Relaxed crystal structures

Ba3MnRu2O9 (R-3m), relaxed in r2SCAN+U:
{"group": "R-3m", "cell": {"a": 5.753, "c": 21.542}, "sites": [["Ba", "3a", 0, 0, 0], ["Ba", "6c", 0, 0, 0.216], ["Mn", "3b", 0, 0, 0.5], ["Ru", "6c", 0, 0, 0.3826], ["O", "9e", 0.5, 0, 0], ["O", "18h", 0.1502, 0.8498, 0.5556]]}

Ba3MnTc2O9 (R-3m), relaxed in r2SCAN+U:
{"group": "R-3m", "cell": {"a": 5.783, "c": 21.534}, "sites": [["Ba", "3a", 0, 0, 0], ["Ba", "6c", 0, 0, 0.2133], ["Mn", "3b", 0, 0, 0.5], ["Tc", "6c", 0, 0, 0.382], ["O", "9e", 0.5, 0, 0], ["O", "18h", 0.1503, 0.8497, 0.5552]]}

Ba3MnTc2O9 (R-3m), relaxed in PBE+U:
{"group": "R-3m", "cell": {"a": 5.812, "c": 21.717}, "sites": [["Ba", "3a", 0, 0, 0], ["Ba", "6c", 0, 0, 0.2124], ["Mn", "3b", 0, 0, 0.5], ["Tc", "6c", 0, 0, 0.3804], ["O", "9e", 0.5, 0, 0], ["O", "18h", 0.1506, 0.8494, 0.5567]]}

Ba2SrMnTc2O9 (R-3m), relaxed in r2SCAN+U:
{"group": "R-3m", "cell": {"a": 5.724, "c": 21.518}, "sites": [["Sr", "3a", 0, 0, 0], ["Ba", "6c", 0, 0, 0.2138], ["Mn", "3b", 0, 0, 0.5], ["Tc", "6c", 0, 0, 0.3823], ["O", "9e", 0.5, 0, 0], ["O", "18h", 0.1521, 0.8479, 0.5554]]}

Ba2MnTcO6 (R-3m), relaxed in r2SCAN+U:
{"group": "R-3m", "cell": {"a": 5.7, "c": 28.417}, "sites": [["Ba", "6c", 0, 0, 0.1233], ["Ba", "6c", 0, 0, 0.2888], ["Tc", "3a", 0, 0, 0], ["Tc", "3b", 0, 0, 0.5], ["Mn", "6c", 0, 0, 0.409], ["O", "18h", 0.1649, 0.8351, 0.6263], ["O", "18h", 0.1504, 0.8496, 0.453]]}

K2BaMnRu2O9 (R-3m), relaxed in r2SCAN+U:
{"group": "R-3m", "cell": {"a": 5.762, "c": 21.209}, "sites": [["Ba", "3a", 0, 0, 0], ["K", "6c", 0, 0, 0.2079], ["Mn", "3b", 0, 0, 0.5], ["Ru", "6c", 0, 0, 0.3807], ["O", "9e", 0.5, 0, 0], ["O", "18h", 0.1452, 0.8548, 0.5586]]}

Ba3MnTc2O9 (R3m), relaxed in r2SCAN+U:
{"group": "R3m", "cell": {"a": 5.766, "c": 21.426}, "sites": [["Ba", "3a", 0, 0, 0], ["Ba", "3a", 0, 0, 0.2214], ["Ba", "3a", 0, 0, 0.7829], ["Tc", "3a", 0, 0, 0.5008], ["Tc", "3a", 0, 0, 0.3858], ["Mn", "3a", 0, 0, 0.623], ["O", "9b", 0.5035, 0.4965, 0.0018], ["O", "9b", 0.1486, 0.8514, 0.5626], ["O", "9b", 0.8404, 0.1596, 0.4437]]}
